Relaxed structures from a DFT study of one H2O molecule in porous organosilicate glass (SiCOH) with two methyl groups to three Si (modelled as Si27C18O45H54)

They can include metastable forms, forms that only their symmetry keeps from distorting, and reference structures, such as a clean host or a free molecule. Many lattices were held, and may come from another functional. Learned potentials proposed many of the starting structures, and made any amorphous part.

A cell of the film with one added H2O (18 C, 56 H, 46 O and 27 Si atoms), relaxed in r2SCAN+rVV10:
147
Lattice="13.3844 -0.1208 0.0651 -0.1024 13.5384 -0.6705 0.1121 -0.6492 11.4552" pbc="T T T"
H 11.693 6.829 -0.284
C 7.543 11.939 0.127
O 6.108 4.771 0.247
O 10.371 12.153 0.191
H 2.71 0.285 0.337
H 11.333 5.189 0.309
H 0.52 6.85 0.3
C 0.931 7.865 0.262
H 7.549 10.859 0.307
Si 8.483 2.015 0.471
Si 11.843 11.537 0.481
H 6.613 12.345 0.538
H 1.883 12.426 0.459
H 0.16 8.566 0.596
H 3.615 12.747 0.637
C 2.629 13.216 0.577
O 12.215 1.336 0.752
O 5.078 1.685 0.855
Si 9.015 12.733 0.893
H 1.767 7.903 0.962
O 12.717 12.635 1.312
O 9.083 0.812 1.361
O 7.857 3.152 1.436
O 11.762 10.186 1.356
H 1.79 10.458 1.51
Si 6.719 4.307 1.68
H 8.316 6.103 1.987
Si 12.746 0.723 2.147
H 2.87 9.252 2.211
O 0.836 1.411 2.431
Si 4.973 2.078 2.429
H 11.199 7.336 2.437
H 9.696 8.267 2.422
C 2.329 10.179 2.419
O 9.065 12.408 2.48
O 5.509 3.626 2.575
C 7.456 5.735 2.557
H 3.071 10.96 2.616
Si 2.311 0.757 2.677
H 6.739 6.555 2.661
O 3.404 1.963 2.851
C 10.651 8.138 2.942
Si 11.602 9.71 2.914
H 7.045 0.949 3.143
O 11.707 1.136 3.311
H 5.622 -0.059 3.49
C 6.004 0.969 3.48
O 13.079 9.488 3.539
H 7.795 5.46 3.559
O 10.828 10.876 3.738
Si 1.212 9.999 3.88
Si 9.69 12.023 3.93
H 10.434 7.812 3.963
O 2.247 -0.065 4.089
H 1.56 5.101 4.099
H 4.794 8.43 4.173
H 5.378 4.742 4.396
H 6.002 1.337 4.512
H 3.084 4.28 4.453
Si 1.135 12.988 4.594
H 7.864 10.553 4.674
O 1.21 11.385 4.734
H 4.639 10.089 4.768
Si 11.798 0.715 4.892
C 2.113 4.553 4.87
O 1.761 8.832 4.87
O 13.11 -0.235 5.007
H 1.565 3.626 5.067
C 4.622 9.038 5.068
C 8.357 11.452 5.057
O 10.496 -0.194 5.247
H 7.597 12.231 5.17
O 5.592 5.141 5.253
H 4.898 5.793 5.428
H 12.678 2.872 5.607
H 12.139 7.677 5.653
H 3.495 2.508 5.804
Si 3.028 8.542 5.85
H 5.461 8.867 5.75
C 11.916 2.181 5.984
H 4.266 12.043 5.96
H 10.973 2.73 6.051
O 3.105 6.936 6.092
H 8.759 11.226 6.05
H 4.479 1.095 6.167
Si 2.223 5.588 6.382
H 5.639 13.026 6.502
C 3.873 1.886 6.617
H 12.906 8.924 6.638
O 1.668 0.089 6.667
C 12.263 8.04 6.677
O 0.718 5.997 6.816
C 4.968 12.209 6.785
H 5.572 11.304 6.9
H 12.216 1.889 6.996
H 11.28 8.333 7.056
H 11.792 12.057 7.144
H 4.521 2.51 7.24
O 2.787 9.313 7.256
H 9.757 0.761 7.376
Si 2.51 1.123 7.585
O 2.981 4.821 7.606
Si 12.99 6.714 7.716
H 11.238 10.468 7.696
C 11.555 11.459 8.031
H 8.367 1.575 8.123
O 1.452 2.224 8.148
H 7.332 3.983 8.082
O 11.793 5.697 8.172
C 9.264 0.982 8.328
O 0.857 10.741 8.341
Si 4.085 12.602 8.355
H 10.713 11.934 8.546
Si 2.32 10.093 8.59
H 8.935 0.035 8.767
O 3.093 0.252 8.834
O 10.72 3.366 8.919
O 3.38 11.261 8.944
O 0.333 7.431 8.984
C 7.451 4.25 9.137
Si 3.234 5.024 9.194
H 7.612 5.333 9.179
Si 13.006 11.351 9.153
O 13.273 3.925 9.341
Si 11.77 4.547 9.32
Si 10.376 1.878 9.481
Si 1.113 3.032 9.509
H 8.352 3.772 9.522
O 4.774 4.805 9.585
O 2.772 6.511 9.6
O 11.787 1.081 9.66
O 2.239 9.056 9.833
O 5.506 2.263 9.969
O 2.383 3.897 9.999
Si 1.596 7.564 10.003
O 5.26 -0.405 10.124
Si 5.958 3.839 10.117
O 0.203 -0.581 10.239
O 12.65 10.526 10.524
H 7.633 11.455 10.501
Si 12.953 0.721 10.717
O 0.731 1.963 10.659
Si 5.821 0.921 10.833
C 11.273 5.252 10.949
H 10.2 5.476 10.931
O 7.429 0.759 10.969
O 9.713 2.028 10.969

A cell of the film (18 C, 54 H, 45 O and 27 Si atoms), relaxed in r2SCAN+rVV10:
144
Lattice="13.3844 -0.1208 0.0651 -0.1024 13.5384 -0.6705 0.1121 -0.6492 11.4552" pbc="T T T"
H 0.47 6.923 0.245
C 0.886 7.934 0.174
C 7.531 11.945 0.175
O 10.36 12.143 0.192
H 11.301 5.287 0.301
H 7.54 10.863 0.341
H 2.717 0.244 0.379
O 6.093 4.781 0.362
H 0.108 8.653 0.447
Si 8.506 2.005 0.52
Si 11.824 11.52 0.51
H 1.847 12.391 0.467
H 6.61 12.346 0.61
C 2.609 13.161 0.61
H 3.583 12.667 0.673
O 12.237 1.336 0.777
O 5.079 1.605 0.886
H 1.696 8.002 0.903
Si 9.019 12.723 0.924
O 12.692 12.621 1.342
O 9.103 0.806 1.418
O 11.72 10.177 1.394
O 7.884 3.154 1.474
H 1.768 10.469 1.532
Si 6.709 4.259 1.776
Si 12.744 0.71 2.175
H 8.217 6.134 2.179
H 2.842 9.245 2.213
C 2.306 10.171 2.435
O 0.84 1.375 2.471
Si 4.977 1.988 2.464
H 11.103 7.341 2.458
H 9.625 8.312 2.492
O 9.093 12.373 2.504
O 5.523 3.518 2.629
H 3.052 10.944 2.646
Si 2.304 0.697 2.716
C 7.403 5.659 2.733
O 3.41 1.886 2.89
H 6.637 6.415 2.932
C 10.589 8.15 2.987
Si 11.583 9.695 2.951
H 7.045 0.844 3.169
O 11.707 1.137 3.336
H 5.625 -0.182 3.466
C 5.999 0.848 3.494
O 13.066 9.425 3.539
H 7.802 5.317 3.693
O 10.858 10.877 3.801
Si 1.189 9.967 3.891
H 2.072 5.414 4.012
H 10.39 7.818 4.01
Si 9.706 12.015 3.967
O 2.232 -0.118 4.132
H 4.746 8.336 4.148
H 5.984 1.18 4.537
H 3.532 4.555 4.519
H 4.664 10.031 4.649
Si 1.11 12.949 4.634
H 7.885 10.535 4.697
H 1.936 3.826 4.762
C 2.494 4.768 4.791
O 1.146 11.346 4.754
Si 11.793 0.723 4.92
O 1.768 8.81 4.877
O 13.099 -0.232 5.048
C 4.624 9 5.011
C 8.367 11.44 5.083
H 7.597 12.211 5.188
O 10.487 -0.184 5.273
H 12.271 7.566 5.519
H 3.419 2.464 5.73
H 12.716 2.856 5.652
H 5.478 8.843 5.677
Si 3.042 8.616 5.875
C 11.922 2.189 6.007
H 4.185 11.99 5.995
H 4.404 1.054 6.098
H 10.995 2.768 6.053
H 8.761 11.218 6.08
Si 2.343 5.621 6.408
O 3.065 7.078 6.362
C 3.818 1.861 6.547
H 5.586 12.973 6.472
C 12.341 7.912 6.553
H 12.955 8.816 6.557
O 1.66 0.024 6.716
O 0.765 5.808 6.76
C 4.909 12.175 6.795
H 11.335 8.171 6.898
H 5.503 11.265 6.926
H 12.189 1.888 7.025
H 4.484 2.491 7.144
O 2.859 9.571 7.169
H 11.73 11.993 7.188
H 9.737 0.785 7.405
Si 2.489 1.119 7.576
O 3.09 4.805 7.612
Si 13.059 6.6 7.621
H 11.221 10.393 7.754
O 1.424 2.224 8.123
O 11.842 5.63 8.124
C 11.514 11.394 8.08
H 8.351 1.558 8.202
H 7.483 3.954 8.261
C 9.262 0.976 8.372
O 0.825 10.72 8.359
Si 4.074 12.635 8.374
Si 2.326 10.156 8.572
H 10.665 11.849 8.601
H 8.957 0.014 8.797
O 3.124 0.323 8.848
O 0.416 7.373 8.855
O 10.736 3.349 8.955
O 3.319 11.35 9.024
Si 3.286 4.988 9.213
Si 12.979 11.315 9.187
C 7.524 4.268 9.308
Si 11.79 4.536 9.325
H 7.651 5.357 9.319
O 13.288 3.912 9.416
Si 10.387 1.864 9.519
Si 1.128 3.005 9.513
O 4.821 4.791 9.641
O 2.805 6.461 9.636
O 0.08 12.92 9.597
O 11.796 1.063 9.684
O 2.3 9.019 9.723
H 8.415 3.832 9.762
Si 1.629 7.545 9.927
O 5.555 2.271 10.05
O 2.426 3.842 9.978
O 5.299 -0.394 10.102
Si 5.993 3.844 10.226
O 12.648 10.49 10.565
H 7.599 11.475 10.551
Si 12.965 0.698 10.738
O 0.765 1.916 10.651
Si 5.85 0.9 10.873
C 11.258 5.315 10.909
H 10.186 5.539 10.859
O 7.456 0.736 11.025
O 9.737 2.013 11.013
H 11.787 6.251 11.104
